Relaxed point defects in SnZr3O8 (P1)

Each is one defect in a periodic cell, named by the atoms that it adds and removes. Nearby atoms may have rearranged, and its site needn't be the most stable one. Unless it was free, the lattice is the bulk crystal's, which may come from another functional.

One Zr vacancy (O56Sn7Zr20, charge -4), loosely relaxed in r2SCAN:
83
Lattice="-6.0023 -5.1906 5.2494 -10.239 4.9525 -0.1631 -3.6513 -0.1109 -10.8389" pbc="T T T"
O -5.952 1.009 -10.503
Zr -10.381 2.455 -9.419
O -8.698 1.286 -8.884
O -6.793 -1.212 -8.467
O -11.9 3.755 -8.504
O -11.355 1.295 -7.828
O -6.227 1.366 -7.792
O -14.631 3.34 -7.752
O -9.581 -1.701 -7.629
Zr -13.102 2.11 -7.169
Zr -8.014 -2.896 -7.077
Zr -7.947 2.187 -7.056
Zr -10.84 -0.391 -6.733
Zr -5.645 -0.281 -6.708
O -14.313 0.707 -6.357
O -9.248 -4.293 -6.262
O -9.174 0.811 -6.215
O -12.386 -1.587 -5.781
O -7.188 -1.438 -5.78
O -12.301 3.526 -5.799
O -17.127 0.945 -5.402
O -11.976 0.979 -5.268
O -6.79 1.075 -5.264
O -15.155 -1.351 -5.061
O -9.985 -1.26 -4.951
O -4.793 -1.155 -4.915
O -9.899 3.803 -4.922
Sn -18.695 -0.221 -4.705
Sn -13.573 -0.175 -4.602
Sn -8.375 -0.044 -4.462
Sn -3.224 0.05 -4.453
Zr -11.208 -2.64 -4.043
Zr -11.168 2.491 -3.98
Zr -6.056 -2.438 -3.893
O -9.546 -3.793 -3.565
O -14.611 1.237 -3.647
O -9.553 1.292 -3.52
O -7.766 -1.45 -3.178
O -12.762 -1.334 -3.13
O -12.654 3.839 -3.134
O -7.134 1.364 -2.65
O -7.069 -3.837 -2.478
O -12.22 1.286 -2.504
O -15.488 -1.785 -2.378
O -5.18 -1.646 -2.282
O -10.387 -1.715 -2.236
O -10.245 3.392 -2.231
Zr -13.991 2.216 -1.786
Zr -8.692 -2.786 -1.721
Zr -8.627 2.141 -1.655
Zr -16.768 -0.484 -1.487
Zr -11.642 -0.354 -1.381
Zr -1.24 -0.192 -1.214
O -9.946 -4.285 -0.956
O -15.097 0.695 -0.981
O -9.975 0.792 -0.909
O -4.692 1.047 -0.737
O -13.19 -1.569 -0.436
O -7.873 3.698 -0.357
O -2.748 -1.387 -0.291
O -8.173 -1.612 -0.146
O -12.742 1.013 0.135
O -7.544 -4.097 0.166
O -7.741 1.246 0.262
O -10.597 3.846 0.429
O -5.42 -1.416 0.544
O -10.869 -1.159 0.465
Sn -14.347 -0.143 0.761
Sn -9.176 -0.09 0.818
Sn -4.055 -0.006 0.834
Zr -12.035 -2.631 1.349
Zr -11.892 2.539 1.322
Zr -6.823 -2.456 1.379
O -10.244 -3.678 1.741
O -10.202 1.358 1.844
O -5.133 -3.738 1.977
O -13.5 -1.239 2.246
O -8.315 -1.136 2.39
O -7.825 -3.742 2.923
O -12.873 1.341 2.868
O -11.122 -1.666 3.088
Zr -9.56 -2.875 3.649
Zr -12.361 -0.337 3.965

One Zr vacancy (O56Sn7Zr20, charge -3, atomic moments summing to 0.9 μB), loosely relaxed in r2SCAN:
83
Lattice="-6.0023 -5.1906 5.2494 -10.239 4.9525 -0.1631 -3.6513 -0.1109 -10.8389" pbc="T T T"
O -5.958 1.036 -10.539
Zr -10.385 2.457 -9.418
O -8.716 1.235 -8.9
O -6.814 -1.224 -8.489
O -11.899 3.765 -8.492
O -9.539 -1.612 -7.787
O -11.369 1.29 -7.826
O -6.225 1.36 -7.819
O -14.649 3.335 -7.734
Zr -13.109 2.108 -7.153
Zr -8.022 -2.848 -7.104
Zr -7.94 2.177 -7.061
Zr -16.017 -0.442 -6.865
Zr -10.831 -0.389 -6.745
Zr -5.644 -0.264 -6.7
O -9.221 -4.266 -6.28
O -14.335 0.724 -6.329
O -9.175 0.822 -6.199
O -12.377 -1.569 -5.784
O -7.176 -1.444 -5.785
O -12.325 3.527 -5.782
O -17.11 0.943 -5.365
O -11.985 0.982 -5.257
O -6.784 1.078 -5.286
O -15.148 -1.343 -5.043
O -9.934 -1.297 -5.013
O -4.821 -1.142 -4.855
O -9.92 3.787 -4.912
Sn -18.693 -0.213 -4.702
Sn -13.591 -0.136 -4.571
Sn -8.372 -0.013 -4.435
Sn -3.236 0.048 -4.436
Zr -11.202 -2.62 -4.06
Zr -11.198 2.491 -3.957
Zr -6.103 -2.467 -3.92
O -9.539 -3.784 -3.558
O -14.623 1.305 -3.606
O -9.62 1.253 -3.489
O -7.762 -1.456 -3.18
O -12.759 -1.32 -3.132
O -12.653 3.872 -3.108
O -7.19 1.331 -2.715
O -12.26 1.31 -2.455
O -7.061 -3.813 -2.442
O -15.494 -1.813 -2.379
O -10.379 -1.692 -2.256
O -5.183 -1.567 -2.228
O -10.231 3.399 -2.23
Zr -8.707 -2.784 -1.716
Zr -8.637 2.141 -1.653
Zr -14.005 2.206 -1.662
Zr -16.776 -0.508 -1.484
Zr -11.645 -0.347 -1.379
Zr -1.211 -0.177 -1.221
O -15.088 0.627 -0.996
O -9.955 -4.279 -0.939
O -9.994 0.815 -0.88
O -4.701 0.997 -0.75
O -13.183 -1.574 -0.433
O -2.676 -1.379 -0.282
O -7.868 3.7 -0.348
O -8.099 -1.587 -0.15
O -7.558 -4.099 0.176
O -12.774 1.017 0.155
O -5.215 -1.685 0.275
O -7.732 1.239 0.256
O -10.584 3.865 0.436
O -10.843 -1.179 0.45
Sn -14.362 -0.169 0.771
Sn -9.174 -0.082 0.822
Sn -4.031 -0.025 0.815
Zr -12.028 -2.629 1.346
Zr -11.872 2.535 1.324
Zr -6.873 -2.493 1.374
O -10.238 -3.669 1.76
O -5.152 -3.708 1.937
O -10.21 1.346 1.862
O -13.499 -1.248 2.253
O -8.327 -1.151 2.381
O -7.801 -3.7 2.911
O -12.901 1.348 2.878
O -11.139 -1.686 3.109
Zr -9.563 -2.878 3.672

One Sn vacancy (O56Sn6Zr21, charge -4), loosely relaxed in r2SCAN:
83
Lattice="-6.0023 -5.1906 5.2494 -10.239 4.9525 -0.1631 -3.6513 -0.1109 -10.8389" pbc="T T T"
O -6.086 1.065 -10.539
Zr -10.48 2.594 -9.398
O -8.687 1.375 -8.919
O -6.829 -1.231 -8.409
O -11.856 3.63 -8.285
O -11.377 1.149 -7.946
O -6.235 1.347 -7.77
O -14.719 3.255 -7.674
O -9.594 -1.725 -7.641
Zr -13.038 2.138 -7.203
Zr -7.955 2.224 -7.079
Zr -8.014 -2.989 -7.024
Zr -16.028 -0.448 -6.818
Zr -10.836 -0.422 -6.77
Zr -5.701 -0.324 -6.662
O -14.232 0.653 -6.416
O -9.321 -4.207 -6.31
O -9.173 0.823 -6.266
O -4.017 0.847 -6.158
O -12.38 -1.575 -5.839
O -7.296 -1.424 -5.72
O -12.338 3.53 -5.712
O -16.894 1.065 -5.59
O -11.92 1.008 -5.297
O -6.806 1.095 -5.18
O -15.115 -1.322 -5.017
O -9.894 3.847 -4.972
O -10.023 -1.197 -4.925
O -4.888 -1.157 -4.833
Sn -13.535 -0.143 -4.635
Sn -8.414 -0.046 -4.509
Sn -3.263 -0.01 -4.398
Zr -11.169 -2.65 -4.024
Zr -6.126 -2.597 -3.996
Zr -11.153 2.539 -4.012
O -14.562 1.324 -3.68
O -9.57 -3.639 -3.542
O -9.442 1.385 -3.541
O -4.3 1.437 -3.451
O -12.733 -1.29 -3.135
O -7.617 -1.253 -3.05
O -12.684 3.786 -3.083
O -12.14 1.29 -2.536
O -7.019 -3.767 -2.448
O -15.437 -1.723 -2.398
O -7.033 1.322 -2.426
O -10.228 3.476 -2.321
O -10.35 -1.644 -2.225
O -5.201 -1.599 -2.157
Zr -8.82 -2.966 -1.822
Zr -13.864 2.175 -1.789
Zr -8.704 2.281 -1.628
Zr -16.801 -0.495 -1.516
Zr -11.616 -0.35 -1.393
Zr -6.488 -0.315 -1.287
Zr -1.128 -0.192 -1.048
O -15.071 0.728 -1.013
O -9.928 0.813 -0.897
O -4.81 0.895 -0.794
O -13.144 -1.55 -0.444
O -8.018 -1.509 -0.351
O -7.712 3.543 -0.373
O -2.928 -1.365 -0.226
O -12.72 1.023 0.029
O -7.646 -4.073 0.156
O -7.581 1.068 0.196
O -10.674 3.637 0.304
O -10.786 -1.227 0.444
O -5.658 -1.149 0.546
Sn -14.316 -0.12 0.752
Sn -9.165 -0.074 0.847
Sn -4.045 0.022 0.946
Zr -12.013 -2.59 1.345
Zr -11.891 2.545 1.326
Zr -6.871 -2.556 1.433
O -10.191 1.346 1.834
O -5.156 -3.665 1.865
O -13.545 -1.355 2.203
O -8.384 -1.274 2.323
O -12.998 1.158 2.698
O -7.877 -3.778 2.911
O -11.122 -1.719 3.1
Zr -9.548 -2.903 3.673

One Sn vacancy (O56Sn6Zr21, charge -3, atomic moments summing to 0.8 μB), loosely relaxed in r2SCAN:
83
Lattice="-6.0023 -5.1906 5.2494 -10.239 4.9525 -0.1631 -3.6513 -0.1109 -10.8389" pbc="T T T"
O -6.106 1.048 -10.54
Zr -10.484 2.588 -9.395
O -8.696 1.373 -8.912
O -6.83 -1.255 -8.408
O -11.862 3.621 -8.278
O -11.383 1.14 -7.942
O -6.237 1.344 -7.789
O -14.709 3.265 -7.692
O -9.564 -1.739 -7.629
Zr -13.035 2.134 -7.192
Zr -7.893 -2.898 -7.071
Zr -7.952 2.232 -7.082
Zr -16.024 -0.458 -6.818
Zr -10.82 -0.422 -6.763
Zr -5.67 -0.293 -6.671
O -14.267 0.675 -6.398
O -9.416 -4.116 -6.269
O -9.167 0.832 -6.265
O -3.995 0.853 -6.173
O -12.366 -1.584 -5.833
O -7.267 -1.395 -5.734
O -12.341 3.526 -5.701
O -17.011 1.07 -5.624
O -11.929 1.003 -5.3
O -6.79 1.107 -5.183
O -15.124 -1.318 -5.022
O -9.894 3.836 -4.969
O -10.011 -1.18 -4.924
O -4.88 -1.16 -4.838
Sn -13.536 -0.145 -4.635
Sn -8.405 -0.025 -4.509
Sn -3.259 -0.013 -4.406
Zr -11.175 -2.639 -4.043
Zr -6.135 -2.592 -4.004
Zr -11.153 2.528 -4.015
O -14.591 1.301 -3.673
O -9.554 -3.632 -3.608
O -9.447 1.393 -3.536
O -4.267 1.442 -3.442
O -12.736 -1.29 -3.138
O -7.613 -1.255 -3.066
O -12.695 3.782 -3.071
O -7.025 -3.779 -2.47
O -12.155 1.291 -2.533
O -15.442 -1.713 -2.397
O -7.029 1.317 -2.434
O -10.237 3.486 -2.305
O -10.363 -1.655 -2.233
O -5.209 -1.611 -2.174
Zr -8.817 -2.956 -1.855
Zr -13.896 2.141 -1.792
Zr -8.696 2.276 -1.634
Zr -16.813 -0.499 -1.507
Zr -11.613 -0.35 -1.39
Zr -6.488 -0.318 -1.293
Zr -1.28 -0.288 -1.091
O -15.111 0.747 -0.969
O -9.929 0.819 -0.891
O -4.81 0.877 -0.795
O -13.143 -1.545 -0.439
O -8.009 -1.521 -0.366
O -7.727 3.546 -0.363
O -2.929 -1.381 -0.232
O -12.735 1.027 0.036
O -7.64 -4.076 0.176
O -7.572 1.06 0.19
O -10.678 3.714 0.29
O -10.778 -1.224 0.448
O -5.632 -1.19 0.542
Sn -14.323 -0.131 0.759
Sn -9.149 -0.088 0.845
Sn -4.059 0.023 0.963
Zr -12 -2.586 1.347
Zr -11.853 2.539 1.315
Zr -6.855 -2.567 1.436
O -10.169 1.359 1.819
O -5.156 -3.722 1.969
O -13.532 -1.345 2.215
O -8.359 -1.295 2.318
O -12.944 1.185 2.703
O -7.822 -3.783 2.962
O -11.111 -1.723 3.113
Zr -9.545 -2.913 3.689

One interstitial O atom (O57Sn7Zr21, charge -2), loosely relaxed in r2SCAN:
85
Lattice="-6.0023 -5.1906 5.2494 -10.239 4.9525 -0.1631 -3.6513 -0.1109 -10.8389" pbc="T T T"
O -6.071 1.048 -10.575
Zr -10.392 2.499 -9.404
O -8.715 1.337 -8.916
O -6.907 -1.326 -8.486
O -11.924 3.762 -8.535
O -11.451 1.253 -7.921
O -6.294 1.309 -7.867
O -9.562 -1.696 -7.666
O -14.82 3.254 -7.724
Zr -13.162 2.207 -7.209
Zr -7.957 -2.866 -7.098
Zr -7.982 2.206 -7.047
Zr -10.875 -0.39 -6.786
Zr -5.449 -0.082 -6.574
O -3.161 0.159 -6.554
O -14.273 0.704 -6.401
O -9.204 -4.312 -6.305
O -9.247 0.807 -6.275
O -12.379 -1.607 -5.816
O -7.119 -1.461 -5.742
O -12.156 3.298 -5.689
O -17.1 0.919 -5.389
O -11.863 0.83 -5.192
O -6.94 1.074 -5.236
O -15.133 -1.355 -5.081
O -9.941 -1.373 -5.044
O -9.849 3.797 -4.956
O -4.794 -1.087 -4.802
Sn -18.718 -0.209 -4.726
Sn -13.563 -0.155 -4.632
Sn -8.42 -0.139 -4.57
Sn -3.124 -0.025 -4.437
Zr -11.278 -2.592 -4.083
Zr -6.078 -2.517 -3.953
Zr -11.092 2.439 -4.025
O -14.566 1.314 -3.679
O -9.594 -3.773 -3.575
O -9.403 1.296 -3.545
O -4.143 1.349 -3.352
O -12.785 -1.338 -3.157
O -7.593 -1.255 -3.064
O -12.593 3.787 -3.103
O -7.065 -3.743 -2.468
O -12.146 1.263 -2.505
O -6.905 1.307 -2.482
O -15.559 -1.783 -2.387
O -10.334 -1.626 -2.378
O -10.194 3.407 -2.265
O -5.172 -1.626 -2.186
Zr -13.869 2.108 -1.766
Zr -8.604 2.208 -1.754
Zr -8.917 -2.978 -1.688
Zr -16.874 -0.46 -1.477
Zr -11.567 -0.366 -1.396
Zr -6.461 -0.341 -1.316
Zr -1.224 -0.226 -1.219
O -15.106 0.69 -1.02
O -9.87 0.833 -0.924
O -4.793 0.875 -0.768
O -10.652 -3.453 -0.503
O -13.102 -1.559 -0.503
O -8.013 -1.522 -0.345
O -2.793 -1.389 -0.29
O -7.859 3.641 -0.349
O -12.764 1.028 0.053
O -7.519 1.08 0.146
O -7.492 -4.094 0.293
O -10.66 3.901 0.446
O -5.581 -1.201 0.475
O -10.808 -1.044 0.496
Sn -14.307 -0.187 0.737
Sn -9.132 -0.016 0.85
Sn -4.016 0.009 0.949
Zr -11.793 -2.716 1.173
Zr -11.944 2.54 1.318
Zr -6.791 -2.52 1.449
O -10.179 1.447 1.779
O -5.069 -3.668 1.892
O -13.46 -1.36 2.188
O -8.33 -1.213 2.32
O -12.888 1.23 2.82
O -7.762 -3.732 2.987
O -11.058 -1.741 3.068
Zr -9.525 -2.946 3.697
Zr -12.316 -0.414 3.91

One interstitial O atom (O57Sn7Zr21, charge -1, atomic moments summing to 0.9 μB), loosely relaxed in r2SCAN:
85
Lattice="-6.0023 -5.1906 5.2494 -10.239 4.9525 -0.1631 -3.6513 -0.1109 -10.8389" pbc="T T T"
O -6.052 1.055 -10.587
Zr -10.396 2.493 -9.403
O -8.708 1.338 -8.925
O -11.929 3.776 -8.489
O -6.833 -1.266 -8.425
O -11.411 1.236 -7.931
O -6.287 1.316 -7.881
O -9.556 -1.718 -7.674
O -14.766 3.2 -7.674
Zr -13.111 2.12 -7.165
Zr -7.974 -2.899 -7.092
Zr -7.966 2.201 -7.057
Zr -10.847 -0.408 -6.797
Zr -5.566 -0.185 -6.631
O -3.437 0.266 -6.483
O -14.303 0.669 -6.396
O -9.21 -4.327 -6.301
O -9.224 0.801 -6.277
O -12.374 -1.596 -5.819
O -7.15 -1.486 -5.73
O -12.194 3.418 -5.73
O -17.098 0.908 -5.389
O -11.934 0.921 -5.279
O -6.913 1.061 -5.228
O -15.141 -1.365 -5.072
O -9.954 -1.338 -5.043
O -9.847 3.816 -4.942
O -4.836 -1.078 -4.789
Sn -18.708 -0.219 -4.714
Sn -13.568 -0.163 -4.631
Sn -8.42 -0.127 -4.55
Sn -3.146 -0.049 -4.401
Zr -11.269 -2.591 -4.088
Zr -6.069 -2.526 -3.954
Zr -11.098 2.461 -4.034
O -14.571 1.303 -3.672
O -9.558 -3.74 -3.595
O -9.42 1.312 -3.551
O -4.171 1.372 -3.397
O -12.771 -1.331 -3.158
O -7.595 -1.268 -3.056
O -12.613 3.761 -3.085
O -7.077 -3.767 -2.455
O -12.14 1.255 -2.531
O -6.923 1.304 -2.48
O -15.53 -1.784 -2.388
O -10.307 -1.574 -2.407
O -10.21 3.402 -2.259
O -5.174 -1.643 -2.175
Zr -13.844 2.122 -1.768
Zr -8.872 -2.895 -1.74
Zr -8.623 2.203 -1.738
Zr -16.783 -0.455 -1.479
Zr -11.568 -0.361 -1.402
Zr -6.435 -0.326 -1.307
Zr -1.228 -0.228 -1.199
O -15.074 0.696 -1.008
O -9.882 0.834 -0.91
O -4.761 0.867 -0.785
O -10.63 -3.415 -0.623
O -13.092 -1.571 -0.49
O -7.989 -1.502 -0.352
O -2.791 -1.396 -0.255
O -7.875 3.637 -0.335
O -12.729 1.02 0.058
O -7.518 1.085 0.144
O -7.564 -4.079 0.234
O -5.568 -1.191 0.496
O -10.783 -1.1 0.475
O -10.655 3.899 0.473
Sn -14.281 -0.178 0.749
Sn -9.122 -0.035 0.843
Sn -3.993 0.014 0.957
Zr -11.842 -2.695 1.214
Zr -6.793 -2.534 1.426
Zr -11.904 2.519 1.35
O -10.158 1.411 1.801
O -5.07 -3.671 1.882
O -13.456 -1.374 2.19
O -8.323 -1.233 2.315
O -12.903 1.217 2.815
O -7.773 -3.764 2.951
O -11.069 -1.751 3.073
Zr -9.514 -2.935 3.68
Zr -12.326 -0.419 3.929

One interstitial Zr atom (O56Sn7Zr22, charge +4), loosely relaxed in r2SCAN:
85
Lattice="-6.0023 -5.1906 5.2494 -10.239 4.9525 -0.1631 -3.6513 -0.1109 -10.8389" pbc="T T T"
O -6.061 1.06 -10.579
Zr -10.436 2.264 -9.457
O -8.706 1.338 -8.918
O -11.777 3.876 -8.488
O -6.847 -1.242 -8.435
O -11.428 1.271 -7.961
O -9.579 -1.625 -7.798
O -6.236 1.359 -7.82
O -14.65 3.361 -7.769
Zr -8.083 -2.842 -7.237
Zr -13.169 2.107 -7.219
Zr -7.937 2.194 -7.053
Zr -10.822 -0.378 -6.834
Zr -5.708 -0.291 -6.72
O -14.266 0.651 -6.399
O -9.126 -4.308 -6.305
O -9.172 0.795 -6.312
O -4.003 0.856 -6.152
O -12.34 -1.601 -5.864
O -7.266 -1.534 -5.746
O -12.472 3.437 -5.634
O -11.802 0.999 -5.352
O -6.844 1.063 -5.214
O -16.914 0.776 -5.053
O -9.992 -1.289 -5.028
O -15.148 -1.272 -4.909
O -4.895 -1.164 -4.93
Sn -13.309 -0.167 -4.783
O -9.968 3.875 -4.833
Sn -18.753 -0.265 -4.726
Sn -8.486 -0.038 -4.549
Sn -3.4 -0.002 -4.311
Zr -11.214 -2.638 -4.084
Zr -6.219 -2.28 -4.011
Zr -11.205 2.462 -3.91
O -14.491 1.355 -3.779
O -9.485 -3.745 -3.583
O -9.486 1.366 -3.527
Zr -15.794 -0.086 -3.354
O -4.362 1.454 -3.397
O -12.79 -1.299 -3.176
O -7.681 -1.195 -3.044
O -12.73 3.828 -3.031
O -12.234 1.27 -2.524
O -7.041 1.36 -2.427
O -7.027 -3.788 -2.326
O -15.593 -1.789 -2.287
O -10.388 -1.692 -2.317
O -5.207 -1.577 -2.283
O -10.301 3.418 -2.228
Zr -8.876 -2.881 -1.719
Zr -13.869 2.233 -1.726
Zr -8.747 2.219 -1.665
Zr -11.648 -0.384 -1.401
Zr -6.471 -0.286 -1.307
Zr -1.262 -0.156 -1.202
O -15.106 0.595 -1.228
Zr -17.078 -0.474 -1.002
O -10.005 0.808 -0.889
O -4.841 0.954 -0.751
O -13.203 -1.557 -0.441
O -7.996 -1.513 -0.353
O -7.859 3.615 -0.299
O -2.798 -1.364 -0.241
O -12.803 1.045 0.054
O -7.639 1.015 0.137
O -7.755 -4.05 0.288
O -10.806 -1.303 0.38
O -5.549 -1.217 0.406
O -10.661 3.873 0.423
Sn -14.326 -0.147 0.72
Sn -9.257 -0.11 0.828
Sn -4.011 0.022 0.92
Zr -12.077 -2.603 1.338
Zr -11.92 2.532 1.324
Zr -6.879 -2.448 1.389
O -5.139 -3.638 1.782
O -10.224 1.377 1.803
O -13.543 -1.28 2.235
O -8.387 -1.202 2.311
O -7.815 -3.703 2.935
O -12.913 1.311 2.898
O -11.135 -1.669 3.117
Zr -9.566 -2.894 3.648
Zr -12.377 -0.364 3.952

One interstitial Zr atom (O56Sn7Zr22, charge +3, atomic moments summing to 0.9 μB), loosely relaxed in r2SCAN:
85
Lattice="-6.0023 -5.1906 5.2494 -10.239 4.9525 -0.1631 -3.6513 -0.1109 -10.8389" pbc="T T T"
O -6.061 1.059 -10.58
Zr -10.418 2.286 -9.441
O -8.701 1.311 -8.923
O -11.808 3.869 -8.478
O -6.852 -1.25 -8.431
O -11.435 1.254 -7.963
O -9.59 -1.642 -7.789
O -6.238 1.348 -7.825
O -14.658 3.354 -7.758
O -9.591 3.329 -7.541
Zr -8.084 -2.846 -7.23
Zr -13.154 2.123 -7.207
Zr -7.942 2.187 -7.058
Zr -10.832 -0.386 -6.833
Zr -5.708 -0.294 -6.711
O -14.264 0.657 -6.403
O -9.135 -4.311 -6.307
O -9.169 0.774 -6.32
O -4.026 0.865 -6.16
O -12.353 -1.595 -5.86
O -7.272 -1.535 -5.738
O -12.49 3.434 -5.635
O -11.805 0.992 -5.348
O -6.847 1.063 -5.21
O -16.918 0.778 -5.069
O -10.001 -1.289 -5.021
O -15.14 -1.295 -4.916
O -4.907 -1.142 -4.908
Sn -13.334 -0.155 -4.768
O -9.97 3.876 -4.82
Sn -18.756 -0.259 -4.724
Sn -8.493 -0.036 -4.549
Sn -3.367 -0.002 -4.339
Zr -11.224 -2.634 -4.075
Zr -6.222 -2.285 -3.992
Zr -11.205 2.484 -3.928
O -14.471 1.373 -3.767
O -9.497 -3.744 -3.586
O -9.48 1.378 -3.533
O -4.345 1.452 -3.409
Zr -15.828 -0.08 -3.319
O -12.792 -1.303 -3.173
O -7.681 -1.165 -3.042
O -12.724 3.833 -3.025
O -12.213 1.271 -2.52
O -7.05 -3.704 -2.354
O -7.029 1.372 -2.423
O -10.389 -1.694 -2.312
O -5.207 -1.571 -2.269
O -10.3 3.417 -2.217
Zr -8.864 -2.887 -1.709
Zr -13.865 2.221 -1.744
Zr -8.742 2.22 -1.669
Zr -11.645 -0.384 -1.402
Zr -6.472 -0.28 -1.305
Zr -1.27 -0.164 -1.2
O -15.087 0.603 -1.222
Zr -17.034 -0.483 -1.102
O -9.995 0.807 -0.893
O -4.829 0.942 -0.761
O -13.195 -1.564 -0.443
O -8.001 -1.496 -0.352
O -7.866 3.622 -0.296
O -2.801 -1.373 -0.237
O -12.795 1.034 0.063
O -7.631 1.03 0.139
O -7.76 -4.037 0.255
O -10.801 -1.292 0.387
O -5.56 -1.214 0.415
O -10.667 3.878 0.431
Sn -14.337 -0.156 0.711
Sn -9.246 -0.098 0.829
Sn -4.008 0.009 0.915
Zr -12.066 -2.605 1.334
Zr -11.919 2.525 1.332
Zr -6.884 -2.468 1.375
O -5.13 -3.634 1.784
O -10.225 1.38 1.8
O -13.537 -1.278 2.233
O -8.389 -1.212 2.307
O -7.812 -3.706 2.934
O -12.911 1.308 2.904
O -11.133 -1.672 3.117
Zr -9.565 -2.896 3.645
Zr -12.37 -0.364 3.964

One interstitial Sn atom (O56Sn8Zr21, charge +4), loosely relaxed in r2SCAN:
85
Lattice="-6.0023 -5.1906 5.2494 -10.239 4.9525 -0.1631 -3.6513 -0.1109 -10.8389" pbc="T T T"
O -6.046 1.051 -10.563
Zr -10.413 2.193 -9.482
O -8.695 1.336 -8.874
O -11.787 3.858 -8.581
O -6.821 -1.244 -8.404
O -11.389 1.307 -7.925
O -6.231 1.358 -7.797
O -14.607 3.369 -7.756
O -9.554 -1.615 -7.746
Zr -8.071 -2.836 -7.165
Zr -13.144 2.115 -7.156
Zr -7.913 2.239 -7.042
Zr -10.808 -0.365 -6.8
Zr -5.674 -0.288 -6.703
O -9.196 -4.296 -6.301
O -14.279 0.677 -6.336
O -9.172 0.856 -6.271
O -12.326 -1.589 -5.832
O -7.211 -1.507 -5.71
O -12.349 3.488 -5.66
O -11.836 1 -5.325
O -16.987 0.821 -5.154
O -6.815 1.06 -5.202
O -15.126 -1.335 -4.969
O -9.953 -1.294 -5.018
O -4.799 -1.208 -4.926
Sn -18.822 -0.288 -4.778
O -9.874 3.857 -4.764
Sn -13.329 -0.175 -4.705
Sn -8.455 -0.034 -4.535
Sn -3.319 0.01 -4.333
Zr -11.186 -2.64 -4.067
Zr -6.146 -2.264 -3.976
Zr -11.176 2.471 -3.916
O -14.593 1.198 -3.669
O -9.465 -3.775 -3.56
Sn -16.043 -0.167 -3.612
O -9.48 1.336 -3.497
O -4.338 1.41 -3.368
O -12.736 -1.34 -3.158
O -7.631 -1.2 -3.035
O -12.701 3.81 -3.043
O -12.242 1.246 -2.532
O -7.017 1.355 -2.413
O -6.944 -3.801 -2.331
O -10.336 -1.71 -2.304
O -15.535 -1.614 -2.288
O -5.163 -1.568 -2.259
O -10.289 3.403 -2.207
Zr -8.831 -2.902 -1.702
Zr -13.865 2.191 -1.692
Zr -8.738 2.197 -1.66
Zr -11.612 -0.395 -1.394
Zr -6.443 -0.288 -1.29
Zr -1.292 -0.186 -1.217
Zr -16.863 -0.429 -0.984
O -10.005 -4.307 -0.876
O -15.097 0.757 -0.914
O -9.98 0.793 -0.863
O -4.851 0.993 -0.694
O -13.169 -1.542 -0.43
O -7.967 -1.517 -0.346
O -7.848 3.623 -0.329
O -2.822 -1.379 -0.226
O -12.692 1.016 0.096
O -7.635 0.998 0.142
O -7.708 -4.033 0.278
O -10.765 -1.341 0.378
O -10.684 3.826 0.398
O -5.546 -1.183 0.452
Sn -14.261 -0.107 0.811
Sn -9.249 -0.13 0.854
Sn -3.989 0.021 0.953
Zr -12.029 -2.634 1.337
Zr -6.838 -2.455 1.416
Zr -11.902 2.511 1.36
O -5.116 -3.628 1.891
O -10.193 1.359 1.854
O -13.491 -1.305 2.25
O -8.344 -1.193 2.334
O -7.821 -3.716 2.936
O -12.916 1.296 2.9
O -11.073 -1.658 3.088
Zr -9.545 -2.894 3.674
Zr -12.342 -0.386 3.908

One interstitial Sn atom (O56Sn8Zr21, charge +2), loosely relaxed in r2SCAN:
85
Lattice="-6.0023 -5.1906 5.2494 -10.239 4.9525 -0.1631 -3.6513 -0.1109 -10.8389" pbc="T T T"
O -6.046 1.061 -10.586
Zr -10.427 2.303 -9.372
O -8.694 1.326 -8.934
O -12.02 3.736 -8.457
O -6.863 -1.253 -8.419
O -11.47 1.177 -7.99
O -9.586 -1.686 -7.756
O -6.24 1.336 -7.843
O -14.704 3.327 -7.721
O -9.685 3.108 -7.411
Zr -8.066 -2.859 -7.175
Zr -13.12 2.17 -7.207
Zr -7.948 2.2 -7.035
Zr -10.809 -0.404 -6.837
Zr -5.716 -0.282 -6.694
O -14.241 0.669 -6.402
O -9.167 -4.307 -6.28
O -9.115 0.696 -6.346
O -4.046 0.883 -6.151
O -12.32 -1.592 -5.86
O -7.259 -1.508 -5.712
O -12.403 3.506 -5.684
O -11.761 1.027 -5.358
O -6.842 1.091 -5.202
O -16.975 0.851 -5.149
O -15.051 -1.338 -5.019
O -9.994 -1.283 -4.993
O -4.886 -1.117 -4.881
Sn -13.274 -0.131 -4.767
O -9.948 3.94 -4.837
Sn -18.78 -0.266 -4.703
Sn -8.489 -0.019 -4.543
Sn -3.306 0.013 -4.381
Zr -11.216 -2.64 -4.064
Zr -11.169 2.547 -3.965
Zr -6.226 -2.231 -3.95
O -14.424 1.428 -3.813
O -9.517 -3.752 -3.564
Sn -15.8 -0.052 -3.566
O -9.439 1.436 -3.553
O -4.311 1.451 -3.426
O -12.789 -1.295 -3.167
O -7.657 -1.079 -3.025
O -12.697 3.841 -3.047
O -12.175 1.289 -2.534
O -6.989 1.419 -2.394
O -7.121 -3.554 -2.336
O -10.385 -1.657 -2.33
O -5.19 -1.554 -2.241
O -10.271 3.447 -2.225
Zr -13.842 2.226 -1.755
Zr -8.878 -2.854 -1.663
Zr -8.715 2.248 -1.663
Zr -11.625 -0.359 -1.402
Zr -16.883 -0.439 -1.251
Zr -6.455 -0.252 -1.284
Zr -1.269 -0.165 -1.199
O -15.064 0.73 -1.046
O -9.943 0.814 -0.902
O -4.79 0.936 -0.776
O -13.174 -1.539 -0.444
O -7.986 -1.463 -0.333
O -7.837 3.659 -0.278
O -2.808 -1.37 -0.239
O -12.719 1.031 0.078
O -7.713 -4.033 0.205
O -7.602 1.061 0.164
O -10.757 -1.296 0.364
O -10.679 3.866 0.426
O -5.564 -1.177 0.452
Sn -14.304 -0.117 0.746
Sn -9.217 -0.082 0.849
Sn -3.993 0.024 0.928
Zr -12.028 -2.6 1.317
Zr -11.919 2.526 1.348
Zr -6.853 -2.489 1.37
O -5.108 -3.627 1.85
O -10.237 1.374 1.805
O -13.504 -1.274 2.234
O -8.371 -1.248 2.302
O -7.803 -3.723 2.919
O -12.913 1.296 2.897
O -11.084 -1.657 3.065
Zr -9.541 -2.891 3.631
Zr -12.323 -0.369 3.927
